Relaxed surfaces of Nb2N3 (Pnma)

Miller indices refer to the conventional cell with roughly a = 8.2 Å, b = 3.0 Å, c = 8.2 Å. A slab's termination, or an adsorbate's site, needn't be the most stable one. Unless it was free, the lattice is the bulk crystal's, which may come from another functional.

A (100) slab (24 N and 16 Nb atoms), relaxed in RPBE:
40
Lattice="3.0129 0 0 0 8.1922 0 0 0 30.8849" pbc="T T F"
N 2.26 0.892 6.74
Nb 0.753 0.161 7.651
N 0.753 3.792 8.273
N 2.26 6.754 8.252
Nb 0.753 5.572 9.095
N 0.753 1.115 9.428
Nb 2.26 2.819 9.35
N 2.26 4.652 10.337
Nb 2.26 0.173 10.855
N 0.753 6.878 10.885
N 2.26 2.387 11.464
Nb 0.753 3.921 11.764
N 0.753 0.449 12.416
N 2.26 5.184 12.925
Nb 0.753 6.664 13.146
Nb 2.26 1.552 13.602
N 0.753 3.075 13.779
N 2.26 7.816 14.374
Nb 2.26 4.173 14.988
N 0.753 5.754 15.161
N 2.26 1.658 15.723
Nb 0.753 0.077 15.897
N 0.753 3.72 16.511
N 2.26 7.171 17.105
Nb 0.753 5.648 17.283
Nb 2.26 2.568 17.739
N 0.753 1.087 17.96
N 2.26 4.545 18.469
Nb 2.26 8.018 19.12
N 0.753 6.483 19.421
N 2.26 2.782 20
Nb 0.753 4.269 20.03
N 0.753 0.556 20.548
N 2.26 5.212 21.457
Nb 0.753 6.915 21.535
Nb 2.26 1.476 21.79
N 0.753 2.657 22.633
N 2.26 7.888 22.612
Nb 2.26 4.257 23.234
N 0.753 4.989 24.145

A (100) slab with O added as an adsorbate (48 N, 32 Nb and 1 O atoms), relaxed in RPBE with the first 40 atoms held:
81
Lattice="6.0257 0 0 0 8.1922 0 0 0 30.8849" pbc="T T F"
N 2.26 0.892 5.49
N 5.273 0.892 5.49
Nb 0.753 0.161 6.401
Nb 3.766 0.161 6.401
N 0.753 3.792 7.023
N 3.766 3.792 7.023
N 2.26 6.754 7.002
N 5.273 6.754 7.002
Nb 0.753 5.572 7.845
Nb 3.766 5.572 7.845
Nb 2.26 2.819 8.1
Nb 5.273 2.819 8.1
N 0.753 1.115 8.178
N 3.766 1.115 8.178
N 2.26 4.652 9.087
N 5.273 4.652 9.087
Nb 2.26 0.173 9.605
Nb 5.273 0.173 9.605
N 0.753 6.878 9.635
N 3.766 6.878 9.635
N 2.26 2.387 10.214
N 5.273 2.387 10.214
Nb 0.753 3.921 10.514
Nb 3.766 3.921 10.514
N 0.753 0.449 11.166
N 3.766 0.449 11.166
N 2.26 5.184 11.675
N 5.273 5.184 11.675
Nb 0.753 6.664 11.896
Nb 3.766 6.664 11.896
Nb 2.26 1.552 12.352
Nb 5.273 1.552 12.352
N 0.753 3.075 12.529
N 3.766 3.075 12.529
N 2.26 7.816 13.124
N 5.273 7.816 13.124
Nb 2.26 4.173 13.738
Nb 5.273 4.173 13.738
N 0.753 5.754 13.911
N 3.766 5.754 13.911
N 2.26 1.631 14.461
N 5.273 1.631 14.455
Nb 0.759 0.029 14.642
Nb 3.76 0.029 14.642
N 0.764 3.704 15.259
N 3.755 3.704 15.259
N 2.26 7.131 15.87
N 5.273 7.136 15.871
Nb 0.749 5.614 16.08
Nb 3.77 5.614 16.08
Nb 5.273 2.58 16.434
Nb 2.26 2.561 16.464
N 0.755 1.04 16.645
N 3.764 1.04 16.645
N 2.26 4.49 17.277
N 5.273 4.504 17.275
Nb 2.26 8.094 17.849
Nb 5.273 8.112 17.776
N 0.751 6.509 18.147
N 3.768 6.509 18.147
N 5.273 2.518 18.531
N 2.26 2.563 18.678
Nb 0.77 4.101 18.83
Nb 3.75 4.101 18.83
N 0.805 0.455 19.311
N 3.714 0.455 19.311
N 5.273 5.212 20.097
N 2.26 5.101 20.168
Nb 0.783 6.814 20.261
Nb 3.736 6.814 20.261
Nb 5.273 1.443 20.374
Nb 2.26 1.428 20.737
N 0.656 2.84 20.833
N 3.864 2.84 20.833
N 2.26 7.71 21.344
N 5.273 7.815 21.262
Nb 5.273 4.269 21.85
Nb 2.26 4.013 22.143
O 2.26 2.095 22.599
N 0.731 4.926 22.827
N 3.788 4.926 22.827

A (100) slab with O added as an adsorbate (48 N, 32 Nb and 1 O atoms), relaxed in RPBE with the first 40 atoms held:
81
Lattice="6.0257 0 0 0 8.1922 0 0 0 30.8849" pbc="T T F"
N 2.26 0.892 5.49
N 5.273 0.892 5.49
Nb 0.753 0.161 6.401
Nb 3.766 0.161 6.401
N 0.753 3.792 7.023
N 3.766 3.792 7.023
N 2.26 6.754 7.002
N 5.273 6.754 7.002
Nb 0.753 5.572 7.845
Nb 3.766 5.572 7.845
Nb 2.26 2.819 8.1
Nb 5.273 2.819 8.1
N 0.753 1.115 8.178
N 3.766 1.115 8.178
N 2.26 4.652 9.087
N 5.273 4.652 9.087
Nb 2.26 0.173 9.605
Nb 5.273 0.173 9.605
N 0.753 6.878 9.635
N 3.766 6.878 9.635
N 2.26 2.387 10.214
N 5.273 2.387 10.214
Nb 0.753 3.921 10.514
Nb 3.766 3.921 10.514
N 0.753 0.449 11.166
N 3.766 0.449 11.166
N 2.26 5.184 11.675
N 5.273 5.184 11.675
Nb 0.753 6.664 11.896
Nb 3.766 6.664 11.896
Nb 2.26 1.552 12.352
Nb 5.273 1.552 12.352
N 0.753 3.075 12.529
N 3.766 3.075 12.529
N 2.26 7.816 13.124
N 5.273 7.816 13.124
Nb 2.26 4.173 13.738
Nb 5.273 4.173 13.738
N 0.753 5.754 13.911
N 3.766 5.754 13.911
N 2.26 1.631 14.473
N 5.273 1.629 14.474
Nb 0.753 0.043 14.648
Nb 3.766 0.043 14.648
N 0.753 3.699 15.251
N 3.766 3.699 15.251
N 2.26 7.149 15.878
N 5.273 7.156 15.871
Nb 0.745 5.623 16.045
Nb 3.774 5.623 16.045
Nb 2.26 2.553 16.452
Nb 5.273 2.564 16.471
N 0.75 1.055 16.687
N 3.769 1.055 16.687
N 2.26 4.513 17.204
N 5.273 4.516 17.224
Nb 5.273 8.082 17.84
Nb 2.26 8.072 17.857
N 0.743 6.515 18.172
N 3.777 6.515 18.172
N 2.26 2.642 18.696
N 5.273 2.636 18.708
Nb 0.787 4.2 18.77
Nb 3.732 4.2 18.77
N 0.762 0.461 19.332
N 3.757 0.461 19.332
N 2.26 5.123 20.005
N 5.273 5.13 20.029
Nb 0.784 6.777 20.355
Nb 3.735 6.777 20.355
Nb 5.273 1.437 20.546
Nb 2.26 1.446 20.558
N 5.273 7.784 21.308
N 0.748 2.609 21.352
N 3.772 2.609 21.352
N 2.26 7.812 21.365
Nb 5.273 4.335 21.859
Nb 2.26 4.069 22.432
N 0.738 5.362 22.371
N 3.781 5.362 22.371
O 2.26 3.342 24

A (100) slab (48 N and 32 Nb atoms), relaxed in RPBE with the first 40 atoms held:
80
Lattice="6.0257 0 0 0 8.1922 0 0 0 30.8849" pbc="T T F"
N 2.26 0.892 5.49
N 5.273 0.892 5.49
Nb 0.753 0.161 6.401
Nb 3.766 0.161 6.401
N 0.753 3.792 7.023
N 3.766 3.792 7.023
N 2.26 6.754 7.002
N 5.273 6.754 7.002
Nb 0.753 5.572 7.845
Nb 3.766 5.572 7.845
Nb 2.26 2.819 8.1
Nb 5.273 2.819 8.1
N 0.753 1.115 8.178
N 3.766 1.115 8.178
N 2.26 4.652 9.087
N 5.273 4.652 9.087
Nb 2.26 0.173 9.605
Nb 5.273 0.173 9.605
N 0.753 6.878 9.635
N 3.766 6.878 9.635
N 2.26 2.387 10.214
N 5.273 2.387 10.214
Nb 0.753 3.921 10.514
Nb 3.766 3.921 10.514
N 0.753 0.449 11.166
N 3.766 0.449 11.166
N 2.26 5.184 11.675
N 5.273 5.184 11.675
Nb 0.753 6.664 11.896
Nb 3.766 6.664 11.896
Nb 2.26 1.552 12.352
Nb 5.273 1.552 12.352
N 0.753 3.075 12.529
N 3.766 3.075 12.529
N 2.26 7.816 13.124
N 5.273 7.816 13.124
Nb 2.26 4.173 13.738
Nb 5.273 4.173 13.738
N 0.753 5.754 13.911
N 3.766 5.754 13.911
N 2.26 1.658 14.473
N 5.273 1.658 14.473
Nb 0.753 0.076 14.648
Nb 3.766 0.076 14.648
N 0.753 3.72 15.26
N 3.766 3.72 15.26
N 2.26 7.169 15.855
N 5.273 7.169 15.855
Nb 0.753 5.647 16.031
Nb 3.766 5.647 16.031
Nb 2.26 2.567 16.489
Nb 5.273 2.567 16.489
N 0.753 1.088 16.709
N 3.766 1.088 16.709
N 2.26 4.544 17.218
N 5.273 4.544 17.218
Nb 2.26 8.017 17.869
Nb 5.273 8.018 17.869
N 0.753 6.484 18.171
N 3.766 6.484 18.171
N 2.26 2.78 18.751
N 5.273 2.78 18.751
Nb 0.753 4.267 18.778
Nb 3.766 4.267 18.778
N 0.753 0.555 19.298
N 3.766 0.555 19.298
N 2.26 5.21 20.203
N 5.273 5.21 20.203
Nb 0.753 6.913 20.285
Nb 3.766 6.913 20.285
Nb 2.26 1.477 20.54
Nb 5.273 1.477 20.541
N 0.753 2.657 21.384
N 3.766 2.657 21.384
N 2.26 7.886 21.36
N 5.273 7.886 21.36
Nb 2.26 4.259 21.981
Nb 5.273 4.259 21.982
N 0.753 4.997 22.888
N 3.766 4.997 22.888
